Relaxed surfaces of K13S40Sc24 (R-3m)

Miller indices refer to the conventional cell with roughly a = 7.5 Å, c = 105.4 Å. A slab's termination, or an adsorbate's site, needn't be the most stable one. Unless it was free, the lattice is the bulk crystal's, which may come from another functional.

A (1 0 -1 10) slab (26 K, 80 S and 48 Sc atoms), relaxed in r2SCAN+rVV10 with the first 77 atoms held:
154
Lattice="7.4908 0 0 0 41.4873 0 0 0 24.6639" pbc="T T F"
S 1.876 1.338 10.553
S 5.615 1.338 10.553
S 1.874 13.544 10.697
S 5.617 13.544 10.697
S 1.868 34.259 10.712
S 5.623 34.259 10.712
Sc 0 3.017 10.778
Sc 3.745 3.02 10.791
S 1.866 25.781 10.82
S 5.625 25.781 10.82
S 1.872 4.949 10.879
S 5.619 4.949 10.879
Sc 0 15.253 10.921
Sc 3.745 15.253 10.903
Sc 0 36.05 10.904
Sc 3.745 36.041 10.894
K 3.745 40.184 10.893
Sc 0 6.859 10.98
Sc 3.745 6.859 10.997
K 0 11.056 10.95
S 1.872 17.163 11.021
S 5.619 17.163 11.021
K 3.745 23.415 11.008
Sc 0 27.55 10.996
Sc 3.745 27.559 11.006
K 0 31.8 10.95
K 3.745 31.8 10.95
Sc 0 19.095 11.122
Sc 3.745 19.092 11.11
S 1.866 37.818 11.08
S 5.625 37.818 11.08
S 1.874 8.568 11.204
S 5.617 8.568 11.204
S 1.868 29.341 11.188
S 5.623 29.341 11.188
S 1.876 20.774 11.348
S 5.615 20.774 11.348
S 0 3.022 13.323
S 3.745 3.026 13.316
S 0 15.236 13.467
S 3.745 15.231 13.468
S 0 35.946 13.485
S 3.745 35.953 13.487
Sc 1.883 4.717 13.562
Sc 5.608 4.717 13.562
S 0 6.64 13.647
S 3.745 6.637 13.649
S 0 27.468 13.596
S 3.745 27.478 13.599
K 1.87 0.391 13.665
K 5.621 0.391 13.665
Sc 1.886 8.538 13.746
Sc 5.605 8.538 13.746
K 1.873 12.747 13.718
K 5.618 12.747 13.718
Sc 1.86 16.955 13.69
Sc 5.631 16.955 13.69
K 1.873 33.49 13.718
K 5.618 33.49 13.718
Sc 1.861 37.73 13.655
Sc 5.63 37.73 13.655
S 0 18.856 13.788
S 3.745 18.854 13.79
K 1.876 25.103 13.771
K 5.615 25.103 13.771
Sc 1.884 29.251 13.782
Sc 5.606 29.251 13.782
S 0 39.502 13.838
S 3.745 39.513 13.841
Sc 1.862 20.776 13.875
Sc 5.629 20.776 13.875
S 0 31.027 13.949
S 0 10.263 13.968
S 3.745 10.258 13.97
S 3.745 31.034 13.951
S 0 22.467 14.12
S 3.745 22.472 14.113
S 0 41.327 7.49
S 3.745 12.042 7.641
S 0 24.167 7.707
S 3.745 41.24 7.686
S 0 11.957 7.84
S 0 32.559 7.835
S 3.745 32.562 7.835
K 1.877 30.007 7.906
K 5.614 30.007 7.906
S 3.745 24.058 7.979
K 1.821 38.458 8.009
K 5.67 38.458 8.009
Sc 1.868 1.275 8.104
Sc 5.623 1.275 8.104
S 0 3.321 8.077
S 3.745 3.308 8.059
K 1.938 9.437 8.095
K 5.553 9.437 8.095
K 1.8 21.755 8.104
K 5.691 21.755 8.104
S 0 15.494 8.19
S 3.745 15.508 8.202
S 0 36.014 8.219
S 3.745 36.034 8.22
S 3.745 6.847 8.329
S 0 6.861 8.334
Sc 1.883 13.545 8.253
Sc 5.608 13.545 8.253
S 3.745 27.519 8.309
Sc 1.873 34.202 8.259
Sc 5.618 34.202 8.259
Sc 1.872 5.144 8.434
Sc 5.619 5.144 8.434
Sc 1.857 25.75 8.369
Sc 5.634 25.75 8.369
S 0 27.552 8.364
S 0 19.041 8.483
S 3.745 19.051 8.489
Sc 1.873 17.352 8.575
Sc 5.617 17.352 8.575
Sc 0 6.429 16.096
Sc 3.745 6.409 16.1
S 1.861 4.767 16.156
S 5.63 4.767 16.156
Sc 0 18.626 16.24
Sc 3.745 18.649 16.239
S 1.882 16.968 16.3
S 5.608 16.968 16.3
S 1.882 37.719 16.296
S 5.609 37.719 16.296
Sc 0 39.518 16.296
Sc 3.745 39.551 16.317
Sc 3.745 10.248 16.423
Sc 0 10.29 16.435
S 1.871 29.301 16.392
S 5.619 29.301 16.392
Sc 0 31.088 16.401
Sc 3.745 31.073 16.415
S 1.868 8.283 16.461
S 5.623 8.283 16.461
S 1.876 20.468 16.586
S 5.615 20.468 16.586
Sc 0 22.5 16.581
Sc 3.745 22.543 16.586
S 1.864 41.159 16.722
S 5.627 41.159 16.722
S 1.876 32.754 16.818
S 5.615 32.754 16.818
K 0 35.276 16.808
K 3.745 35.273 16.795
S 1.889 11.786 16.864
S 5.602 11.786 16.864
K 0 26.932 16.94
K 3.745 14.423 16.955
S 1.857 23.981 17.035
S 5.634 23.981 17.035
K 0 2.041 17.077

A (0001) slab (26 K, 80 S and 48 Sc atoms), relaxed in r2SCAN+rVV10:
154
Lattice="7.4908 0 0 0 12.9744 0 0 0 50.9662" pbc="T T F"
K 5.787 3.475 7.946
K 1.751 9.466 7.956
K 3.749 12.971 7.953
S 0.018 2.159 10.012
S 3.767 2.185 9.982
S 1.868 5.414 10.021
S 3.739 8.643 10.04
S 1.86 11.864 9.983
S 5.626 11.884 10.017
S 5.617 5.443 10.071
S 7.455 8.632 10.078
Sc 0.025 4.331 11.342
Sc 3.722 4.342 11.347
Sc 1.872 1.078 11.355
Sc 5.642 1.073 11.358
Sc 1.864 7.542 11.361
Sc 5.595 7.578 11.383
Sc 3.753 10.805 11.36
Sc 7.474 10.815 11.375
S 0.009 -0.001 12.935
S 3.744 -0.001 12.928
S 1.874 3.242 12.936
S 5.621 3.249 12.937
S 3.738 6.488 12.963
S 7.485 6.481 12.962
S 1.873 9.732 12.95
S 5.607 9.735 12.958
Sc 0.002 2.141 14.531
Sc 3.747 2.154 14.534
Sc 1.862 11.909 14.539
Sc 5.63 11.912 14.528
Sc 1.879 5.402 14.552
Sc 5.607 5.404 14.564
Sc 3.74 8.652 14.559
Sc 7.488 8.663 14.554
S 1.878 1.086 15.853
S 5.615 1.087 15.853
S 3.743 4.311 15.858
S 7.488 4.316 15.871
S 1.865 7.568 15.861
S 5.618 7.569 15.861
S 0 10.817 15.856
S 3.745 10.822 15.866
K 3.748 -0.001 18.294
K 1.869 3.242 18.297
K 5.621 3.241 18.296
K 0 6.483 18.296
K 1.875 9.735 18.293
K 5.616 9.737 18.294
S 0 2.154 20.413
S 3.745 2.162 20.406
S 1.88 5.41 20.412
S 5.611 5.409 20.412
S 3.746 8.642 20.41
S 0 8.65 20.404
S 1.866 11.898 20.412
S 5.626 11.899 20.412
Sc 1.861 1.074 21.832
Sc 5.63 1.075 21.832
Sc 0 4.325 21.833
Sc 3.745 4.338 21.831
Sc 1.885 7.562 21.83
Sc 5.606 7.562 21.829
Sc 0 10.826 21.83
Sc 3.746 10.812 21.832
S 0 0 23.265
S 3.745 0.005 23.26
S 1.877 3.241 23.259
S 5.613 3.241 23.26
S 0 6.493 23.258
S 3.745 6.488 23.263
S 1.868 9.728 23.258
S 5.623 9.728 23.258
K 0 2.162 25.483
K 3.745 2.162 25.483
K 1.873 5.407 25.483
K 5.618 5.407 25.482
K 0 8.65 25.483
K 3.746 8.65 25.483
K 1.873 11.892 25.483
K 5.618 11.892 25.484
S 1.877 1.084 27.707
S 5.613 1.083 27.707
S 0 4.325 27.702
S 3.745 4.32 27.707
S 1.868 7.571 27.708
S 5.623 7.571 27.708
S 0 10.806 27.708
S 3.745 10.811 27.703
Sc 0 0 29.134
Sc 1.861 3.25 29.134
Sc 5.63 3.25 29.134
Sc 0 6.473 29.136
Sc 3.746 6.487 29.134
Sc 1.885 9.737 29.137
Sc 5.606 9.737 29.137
Sc 3.745 12.961 29.135
S 0 2.171 30.553
S 3.745 2.163 30.56
S 1.866 5.401 30.554
S 5.626 5.401 30.554
S 0 8.649 30.562
S 3.746 8.657 30.556
S 1.88 11.89 30.554
S 5.611 11.89 30.554
K 1.869 1.083 32.67
K 5.621 1.084 32.67
K 3.748 4.326 32.672
K 1.875 7.564 32.673
K 5.616 7.562 32.672
K 0 10.816 32.67
S 3.743 0.013 35.108
S 7.488 0.009 35.095
S 1.878 3.239 35.114
S 5.615 3.238 35.113
S 0 6.483 35.11
S 3.745 6.477 35.1
S 1.865 9.731 35.105
S 5.618 9.73 35.106
Sc 0.002 2.184 36.435
Sc 3.747 2.171 36.432
Sc 1.862 5.39 36.427
Sc 5.63 5.387 36.438
Sc 3.74 8.647 36.407
Sc 7.488 8.637 36.412
Sc 1.879 11.897 36.414
Sc 5.607 11.895 36.403
S 1.874 1.083 38.03
S 5.621 1.076 38.029
S 0.009 4.325 38.032
S 3.744 4.326 38.038
S 1.873 7.567 38.016
S 5.607 7.564 38.008
S 3.738 10.811 38.003
S 7.485 10.818 38.004
Sc 1.872 3.247 39.611
Sc 5.642 3.252 39.608
Sc 3.753 6.494 39.606
Sc 7.474 6.484 39.591
Sc 5.595 9.721 39.583
Sc 1.864 9.757 39.605
Sc 0.025 12.968 39.624
Sc 3.722 12.957 39.619
S 5.626 5.415 40.949
S 3.739 8.656 40.926
S 7.455 8.667 40.889
S 1.868 11.885 40.945
S 5.617 11.856 40.895
S 3.767 2.14 40.984
S 0.018 2.165 40.954
S 1.86 5.435 40.983
K 5.787 0.849 43.02
K 3.749 4.328 43.013
K 1.751 7.833 43.01

A (10-17) slab (26 K, 80 S and 48 Sc atoms), relaxed in r2SCAN+rVV10 with the first 58 atoms held:
154
Lattice="7.4908 0 0 -3.7454 38.5061 0 0 0 27.4899" pbc="T T F"
S 1.873 6.033 11.711
S 5.618 6.033 11.711
S 0 25.186 11.745
S 3.745 25.195 11.75
K -1.87 27.561 11.916
K 1.87 27.561 11.916
S 3.745 30.219 11.95
S 0 30.214 11.956
Sc 0 7.93 12.076
Sc 3.745 7.93 12.089
Sc -1.883 31.858 12.435
Sc 1.883 31.858 12.435
S 1.87 9.56 12.553
S 5.621 9.56 12.553
K 0 12.222 12.596
S 1.88 14.591 12.751
S 5.611 14.591 12.751
S 0 33.748 12.796
S 3.745 33.745 12.798
Sc 0 16.323 13.191
Sc 3.745 16.316 13.179
Sc -1.886 35.612 13.167
Sc 1.886 35.612 13.167
S 1.877 18.061 13.627
S 5.613 18.061 13.627
S 0 37.287 13.635
S 3.745 37.282 13.636
K 1.873 1.275 13.745
K 5.618 1.275 13.745
K 0 20.528 13.745
K 3.745 20.528 13.745
S 0 3.769 13.855
S 3.745 3.774 13.854
S -1.877 22.996 13.863
S 1.877 22.996 13.863
Sc 1.886 5.444 14.323
Sc 5.605 5.444 14.323
Sc 0 24.733 14.299
Sc 3.745 24.74 14.311
S 0 7.308 14.694
S 3.745 7.311 14.692
S -1.88 26.465 14.739
S 1.88 26.465 14.739
K 0 28.834 14.894
S -1.87 31.497 14.937
S 1.87 31.497 14.937
Sc 1.883 9.198 15.055
Sc 5.608 9.198 15.055
Sc 0 33.127 15.414
Sc 3.745 33.126 15.401
S 0 10.842 15.534
S 3.745 10.837 15.54
K 1.87 13.495 15.574
K 5.621 13.495 15.574
S 0 15.871 15.745
S 3.745 15.861 15.74
S -1.873 35.023 15.779
S 1.873 35.023 15.779
K 3.745 18.171 7.314
S 0.05 1.801 7.401
S 3.835 1.457 7.792
S -1.879 20.502 7.759
S 1.879 20.502 7.759
K 2.45 37.713 7.879
Sc 1.946 2.906 8.431
Sc 5.655 2.973 8.441
Sc 0 22.02 8.473
Sc 3.745 22.027 8.5
K 3.745 26.218 8.527
S 0.023 4.911 8.738
S 3.761 4.878 8.682
S -1.868 23.808 8.741
S 1.868 23.808 8.741
S -1.892 29.124 8.844
S 1.885 29.124 8.843
Sc 1.877 6.637 9.334
Sc 5.635 6.638 9.331
S 3.747 13.454 9.367
S 0.008 8.33 9.496
S 3.755 8.311 9.486
K 1.958 11 9.489
K 5.539 11 9.489
Sc -0.003 30.479 9.5
Sc 3.742 30.522 9.511
S 0.002 13.27 9.682
S -1.875 32.531 9.778
S 1.858 32.536 9.778
Sc 1.881 14.887 10.319
Sc 5.611 14.887 10.319
Sc -0.023 34.275 10.402
Sc 3.74 34.267 10.411
S 0.001 16.621 10.499
S 3.746 16.685 10.493
S -1.899 35.946 10.545
S 1.859 35.971 10.511
K -1.821 19.137 10.575
K 1.822 19.137 10.575
K -0.127 38.466 10.575
S 1.871 2.524 10.872
S 5.64 2.511 10.87
S 0 21.677 10.939
S 3.745 21.667 10.957
Sc 0.006 4.21 11.343
Sc -1.867 23.46 11.269
Sc 1.867 23.46 11.269
Sc 3.754 4.206 11.351
Sc 0.006 36.847 16.147
Sc 3.754 36.85 16.138
Sc 1.864 17.596 16.22
Sc 5.627 17.596 16.22
S 0 19.387 16.549
S 3.745 19.383 16.539
S 1.894 0.04 16.619
S 5.616 0.027 16.618
K -0.126 2.59 16.914
S 5.592 5.11 16.945
K -1.908 21.922 16.925
K 1.909 21.922 16.925
S 3.746 24.41 16.919
S 1.86 5.085 16.979
Sc -0.023 6.781 17.087
Sc 3.74 6.788 17.078
S 0.001 24.407 17.105
Sc -1.897 26.173 17.173
Sc 1.899 26.173 17.174
S 1.858 8.52 17.712
S 5.616 8.525 17.712
S 0.002 27.784 17.806
Sc 3.742 10.533 17.979
Sc -0.003 10.576 17.99
K -1.946 30.063 17.998
K 1.953 30.063 17.996
S 0.008 32.729 17.994
S 3.755 32.747 18.004
S 3.747 27.624 18.105
Sc -1.856 34.42 18.159
Sc 1.877 34.421 18.156
S 1.886 11.931 18.648
S 5.598 11.931 18.647
S 1.881 17.242 18.747
S 5.61 17.242 18.747
S 0.023 36.147 18.752
S 3.761 36.18 18.809
K 3.745 14.828 18.966
Sc 0 19.003 19.009
Sc 3.745 19.048 19.001
Sc -1.835 38.084 19.049
Sc 1.946 38.151 19.059
K 2.447 3.346 19.614
S 0.09 1.095 19.698
S -1.86 20.543 19.738
S 1.861 20.543 19.738
S 3.795 0.752 20.087
K 0 22.862 20.213

A (10-17) slab (26 K, 80 S and 48 Sc atoms), relaxed in r2SCAN+rVV10 with the first 58 atoms held:
154
Lattice="7.4908 0 0 -3.7454 38.5061 0 0 0 28.0933" pbc="T T F"
Sc 0 19.048 11.984
Sc 3.745 19.045 12.001
Sc -1.861 38.254 12.011
Sc 1.861 38.254 12.011
S 0 1.481 12.432
S 3.745 1.488 12.435
S -1.874 20.707 12.451
S 1.874 20.707 12.451
K 1.873 3.952 12.558
K 5.618 3.952 12.558
K 0 23.205 12.558
S 0 6.417 12.68
S 3.745 6.423 12.683
S -1.874 25.704 12.665
S 1.874 25.704 12.665
Sc 1.861 8.157 13.105
Sc 5.63 8.157 13.105
Sc 0 27.363 13.132
Sc 3.745 27.365 13.115
S 0 9.885 13.54
S 3.745 9.895 13.545
S -1.872 29.238 13.506
S 1.872 29.238 13.506
K 1.87 12.26 13.711
K 5.621 12.26 13.711
S 3.745 14.919 13.745
S 0 14.913 13.751
Sc 0 31.136 13.884
Sc 3.745 31.135 13.871
Sc 1.883 16.557 14.231
Sc 5.608 16.557 14.231
S -1.876 32.765 14.348
S 1.876 32.765 14.348
K 3.745 35.428 14.392
S -1.866 37.796 14.547
S 1.866 37.796 14.547
S 0 18.447 14.591
S 3.745 18.444 14.593
Sc 0 1.022 14.986
Sc 3.745 1.015 14.975
Sc -1.886 20.311 14.963
Sc 1.886 20.311 14.963
S 1.877 2.76 15.422
S 5.613 2.76 15.422
S 0 21.986 15.431
S 3.745 21.981 15.431
K 0 5.227 15.54
K 3.745 5.227 15.54
K -1.873 24.48 15.54
K 1.873 24.48 15.54
S 0 26.98 15.649
S 3.745 26.974 15.65
S 1.877 7.695 15.658
S 5.613 7.695 15.658
Sc 0 9.432 16.094
Sc 3.745 9.44 16.106
Sc -1.86 28.649 16.118
Sc 1.86 28.649 16.118
K 0 34.259 6.439
S 0 12.916 7.318
S 3.745 12.782 7.494
Sc 1.862 14.031 8.28
Sc 5.628 14.031 8.28
S -1.867 35.425 8.34
S 1.867 35.425 8.34
S 0 16.081 8.689
S 3.745 16.073 8.667
Sc 3.745 36.909 9.141
Sc 0 36.928 9.211
K 0 2.673 9.279
K 3.745 2.675 9.26
Sc 1.873 17.764 9.295
Sc 5.618 17.764 9.295
S 1.868 0.172 9.418
S 5.622 0.172 9.418
S 0 19.484 9.412
S 3.745 19.469 9.407
S 3.745 24.66 9.408
K -1.939 22.036 9.51
K 1.939 22.036 9.51
S 1.87 5.125 9.595
S 5.62 5.125 9.595
S 0 24.543 9.605
K 3.745 10.806 10.082
Sc 0 6.73 10.236
Sc 3.745 6.714 10.25
Sc -1.883 26.049 10.247
Sc 1.883 26.049 10.247
S 1.868 8.467 10.529
S 5.623 8.467 10.529
S 0 27.979 10.454
S 3.745 27.991 10.472
S 1.874 13.657 10.77
S 5.617 13.657 10.77
Sc -1.872 29.751 11.108
Sc 1.872 29.751 11.108
K -1.842 34.042 11.136
K 1.842 34.042 11.136
Sc 0 15.261 11.243
Sc 3.745 15.263 11.249
S 0 31.422 11.254
S 3.745 31.427 11.267
S 0 36.469 11.634
S 3.745 36.455 11.575
S 1.871 17.165 11.694
S 5.62 17.165 11.694
S 0 30.541 16.417
S 3.745 30.54 16.411
S 1.887 11.219 16.519
S 5.603 11.219 16.519
K 0 13.611 16.654
Sc -1.859 32.443 16.822
Sc 1.859 32.443 16.822
S 1.869 16.246 16.912
S 5.622 16.246 16.912
Sc 0 17.946 16.983
Sc 3.745 17.944 16.978
S 0 34.073 17.273
S 3.745 34.077 17.279
S 0 0.717 17.628
S 3.745 0.731 17.629
S -1.866 19.692 17.642
S 1.866 19.692 17.642
K -1.841 36.833 17.7
K 1.841 36.833 17.7
Sc 1.873 2.502 17.86
Sc 5.618 2.502 17.86
Sc 3.745 21.642 17.856
Sc 0 21.681 17.873
S 0 4.076 18.507
S 3.745 4.079 18.508
S -1.889 23.097 18.524
S 1.889 23.097 18.524
S 3.745 9.049 18.695
S -1.883 28.285 18.674
S 1.883 28.285 18.674
K 1.869 6.544 18.828
K 5.622 6.544 18.828
S 0 9.082 18.762
Sc 0 29.943 18.821
Sc 3.745 29.967 18.817
Sc 1.887 10.802 18.931
Sc 5.603 10.802 18.931
K 3.745 25.694 18.966
S -1.872 31.687 19.421
S 1.872 31.687 19.421
S 0 12.441 19.59
K 1.992 14.553 19.666
K 5.498 14.553 19.666
Sc 0 33.714 19.743
Sc 3.745 33.717 19.753
S 3.745 12.225 19.937
S -1.872 35.028 20.468
S 1.872 35.028 20.468

A (10-14) slab (26 K, 80 S and 48 Sc atoms), relaxed in r2SCAN+rVV10 with the first 77 atoms held:
154
Lattice="7.4908 0 0 0 36.4474 0 0 0 30.3008" pbc="T T F"
S 1.88 7.91 12.315
S 5.611 7.91 12.315
Sc 1.861 16.894 12.344
Sc 5.63 16.894 12.344
S 1.872 26.032 12.344
S 5.619 26.032 12.344
Sc 1.886 35.077 12.368
Sc 5.605 35.077 12.368
S 0 0.408 13.039
S 3.745 0.412 13.038
Sc 0 9.547 13.032
Sc 3.745 9.542 13.02
Sc 0 27.821 13.02
Sc 3.745 27.816 13.037
S 0 18.527 13.056
S 3.745 18.536 13.062
K 1.87 20.843 13.614
K 5.621 20.843 13.614
Sc 1.883 2.214 13.705
Sc 5.608 2.214 13.705
S 1.877 11.19 13.747
S 5.613 11.19 13.747
S 1.874 29.382 13.753
S 5.617 29.382 13.753
S 0 23.453 14.087
S 3.745 23.46 14.082
K 0 13.605 14.267
K 3.745 13.605 14.267
K 0 31.829 14.267
S 0 3.757 14.447
S 3.745 3.751 14.452
S 1.877 16.02 14.787
S 5.613 16.02 14.787
Sc 1.883 24.997 14.829
Sc 5.608 24.997 14.829
S 1.874 34.276 14.781
S 5.617 34.276 14.781
K 1.87 6.368 14.92
K 5.621 6.368 14.92
S 0 8.683 15.478
S 3.745 8.674 15.472
Sc 0 17.663 15.502
Sc 3.745 17.668 15.514
S 0 26.802 15.494
S 3.745 26.799 15.496
Sc 0 35.836 15.514
Sc 3.745 35.842 15.497
S 1.872 1.178 16.19
S 5.619 1.178 16.19
Sc 1.861 10.317 16.19
Sc 5.63 10.317 16.19
S 1.88 19.3 16.219
S 5.611 19.3 16.219
Sc 1.886 28.58 16.166
Sc 5.605 28.58 16.166
K 0 21.611 16.76
Sc 0 2.988 16.873
Sc 3.745 2.989 16.86
S 0 11.964 16.894
S 3.745 11.958 16.89
S 0 30.156 16.902
S 3.745 30.151 16.901
S 1.87 24.231 17.238
S 5.621 24.231 17.238
K 1.873 14.375 17.418
K 5.618 14.375 17.418
K 1.873 32.599 17.418
K 5.618 32.599 17.418
S 1.876 4.519 17.598
S 5.615 4.519 17.598
S 0 16.792 17.946
S 3.745 16.786 17.942
S 0 35.046 17.935
S 3.745 35.041 17.934
Sc 0 25.761 17.975
Sc 3.745 25.762 17.963
K 3.745 7.139 18.076
S 0 22.299 7.56
S 3.745 22.205 7.661
S 1.874 33.071 8.344
S 5.617 33.071 8.344
Sc 1.857 23.393 8.575
Sc 5.634 23.393 8.575
K 1.995 5.138 8.704
K 5.496 5.138 8.704
S 3.745 7.496 8.793
S 0 7.225 9.101
S 0 25.35 9.228
S 3.745 25.349 9.211
Sc 0 34.277 9.271
Sc 3.745 34.28 9.283
S 1.871 36.199 9.874
S 5.619 36.199 9.874
Sc 1.885 8.736 10.004
Sc 5.606 8.736 10.004
K 3.745 20.1 9.967
Sc 1.875 26.953 10.066
Sc 5.616 26.953 10.066
S 0 10.415 10.46
S 3.745 10.43 10.541
S 0 28.588 10.521
S 3.745 28.579 10.518
Sc 0 1.342 10.782
Sc 3.745 1.346 10.788
K 1.874 12.941 10.839
K 5.617 12.941 10.839
K 1.906 31.068 10.787
K 5.585 31.068 10.787
S 1.877 22.657 10.967
S 5.614 22.657 10.967
S 1.869 3.015 11.143
S 5.621 3.015 11.143
S 3.745 15.55 11.323
S 0 15.458 11.427
S 0 33.488 11.641
Sc 0 24.214 11.674
Sc 3.745 24.217 11.679
S 3.745 33.499 11.65
K 0 5.549 11.811
Sc 1.872 0.245 18.433
Sc 5.619 0.245 18.433
S 1.874 9.539 18.634
S 5.617 9.539 18.634
Sc 1.882 18.386 18.683
Sc 5.609 18.386 18.683
S 1.867 27.441 18.758
S 5.624 27.441 18.758
Sc 0 11.208 19.244
Sc 3.745 11.222 19.237
Sc 0 29.334 19.234
Sc 3.745 29.31 19.206
S 0 1.798 19.285
S 3.745 1.806 19.347
S 0 20.108 19.334
S 3.745 20.086 19.296
Sc 1.876 3.8 20.008
Sc 5.615 3.8 20.008
S 1.869 12.68 20.132
S 5.621 12.68 20.132
K 1.917 22.27 20.18
K 5.574 22.27 20.18
S 1.88 30.637 20.164
S 5.611 30.637 20.164
S 3.745 4.995 20.872
K 0 15.059 20.927
K 3.745 15.055 20.943
S 1.869 17.545 21.111
S 5.621 17.545 21.111
S 0 4.639 21.202
Sc 0 19.295 21.727
Sc 3.745 19.287 21.694
K 3.745 32.317 21.764
S 1.877 20.636 22.627
S 5.614 20.636 22.627

A (10-11) slab (26 K, 80 S and 48 Sc atoms), relaxed in r2SCAN+rVV10 with the first 57 atoms held:
154
Lattice="7.4908 0 0 -3.7454 35.4721 0 0 0 28.521" pbc="T T F"
Sc 0 7.026 11.999
Sc 3.745 7.022 12.012
K -1.876 25.172 11.976
K 1.876 25.172 11.976
S 0 2.51 12.275
S 3.745 2.515 12.277
S -1.868 20.218 12.274
S 1.868 20.218 12.274
Sc 1.884 14.356 12.642
Sc 5.606 14.356 12.642
Sc 0 32.137 12.647
Sc 3.745 32.146 12.632
S 0 27.664 12.902
S 3.745 27.657 12.906
S 1.87 8.401 12.997
S 5.621 8.401 12.997
Sc 1.886 3.93 13.279
Sc 5.605 3.93 13.279
Sc 0 21.711 13.283
Sc 3.745 21.708 13.269
S 0 15.847 13.622
S 3.745 15.852 13.627
S -1.871 33.551 13.63
S 1.871 33.551 13.63
K 0 10.894 13.933
Sc -1.862 29.044 13.91
Sc 1.862 29.044 13.91
S 0 5.56 14.256
S 3.745 5.564 14.255
S -1.866 23.191 14.266
S 1.866 23.191 14.266
K 0 0.395 14.571
K -1.873 18.132 14.571
K 1.873 18.132 14.571
S 1.88 13.072 14.876
S 5.611 13.072 14.876
S 0 30.699 14.886
S 3.745 30.703 14.886
Sc 1.883 7.219 15.231
Sc 5.608 7.219 15.231
K 3.745 25.37 15.209
S 1.874 2.712 15.512
S 5.617 2.712 15.512
S 0 20.411 15.515
S 3.745 20.416 15.52
Sc 0 14.556 15.872
Sc 3.745 14.553 15.859
Sc -1.86 32.333 15.862
Sc 1.86 32.333 15.862
S -1.876 27.862 16.145
S 1.876 27.862 16.145
S 0 8.606 16.236
S 3.745 8.599 16.24
Sc 0 4.118 16.51
Sc 3.745 4.126 16.494
Sc -1.861 21.907 16.5
Sc 1.861 21.907 16.5
K 3.745 2.562 6.512
S 0 5.27 7.908
S 3.745 5.283 7.918
K -1.868 17.807 7.962
K 1.868 17.807 7.962
S 1.875 13.088 8.183
S 5.616 13.088 8.183
K 0 25.139 8.428
S 3.745 30.346 8.574
S 0 30.356 8.57
Sc 1.859 6.604 8.923
Sc 5.632 6.604 8.923
S 0 20.05 8.861
S 3.745 20.023 8.873
S 1.905 2.246 8.978
S 5.585 2.246 8.978
Sc 0 14.069 9.437
Sc 3.745 14.073 9.46
Sc -1.873 31.664 9.551
Sc 1.873 31.664 9.551
S 3.745 8.149 9.744
S 0 8.17 9.743
S -1.855 27.268 9.666
S 1.855 27.268 9.666
Sc 0 3.524 9.798
Sc 3.745 3.564 9.919
Sc -1.887 21.287 10.085
Sc 1.887 21.287 10.085
K 1.906 10.741 10.231
K 5.584 10.741 10.231
S 1.87 15.757 10.287
S 5.62 15.757 10.287
Sc 3.745 28.573 10.436
S 0 33.256 10.37
S 3.745 33.271 10.368
Sc 0 28.615 10.478
S 0 22.946 10.757
S 3.745 22.899 10.828
S 1.867 5.308 11.061
S 5.624 5.308 11.061
K 1.914 0.155 11.196
K 5.577 0.155 11.196
K 0 17.905 11.332
K 3.745 17.903 11.335
S 0 12.845 11.611
S 3.745 12.857 11.632
S -1.876 30.44 11.715
S 1.876 30.44 11.715
S 1.86 16.11 16.796
S 5.631 16.11 16.796
S 0 33.769 17.006
S 3.745 33.797 17.001
S 1.87 5.718 17.195
S 5.62 5.718 17.195
Sc 0 29.2 17.171
Sc 3.745 29.202 17.172
K 1.922 11.155 17.283
K 5.569 11.155 17.283
S 0 23.452 17.426
S 3.745 23.492 17.433
S -1.875 30.843 17.846
S 1.875 30.843 17.846
K 3.745 18.333 17.856
K 1.918 0.704 17.976
K 5.573 0.704 17.976
S 0 13.313 18.14
S 3.745 13.35 18.182
K 0 18.326 18.207
Sc 3.745 7.159 18.344
Sc 0 7.162 18.351
S -1.913 20.635 18.782
S 1.913 20.635 18.782
K -1.826 25.601 18.847
K 1.826 25.601 18.847
S 0 3.045 18.968
S 3.745 3.063 18.986
Sc 1.857 14.98 19.028
Sc 5.634 14.98 19.028
Sc 0 32.273 19.029
Sc 3.745 32.281 19.031
Sc 1.867 4.662 19.4
Sc 5.624 4.662 19.4
Sc 0 22.261 19.648
Sc 3.745 22.339 19.63
S 0 28.227 19.627
S 3.745 28.216 19.613
S 1.874 7.093 20.068
S 5.617 7.093 20.068
S 3.745 16.185 20.129
Sc -1.877 29.779 20.067
Sc 1.877 29.779 20.067
S 0 16.029 20.251
S -1.874 32.237 20.734
S 1.874 32.237 20.734
S -1.867 23.337 20.857
S 1.867 23.337 20.857
K 3.745 18.953 21.315
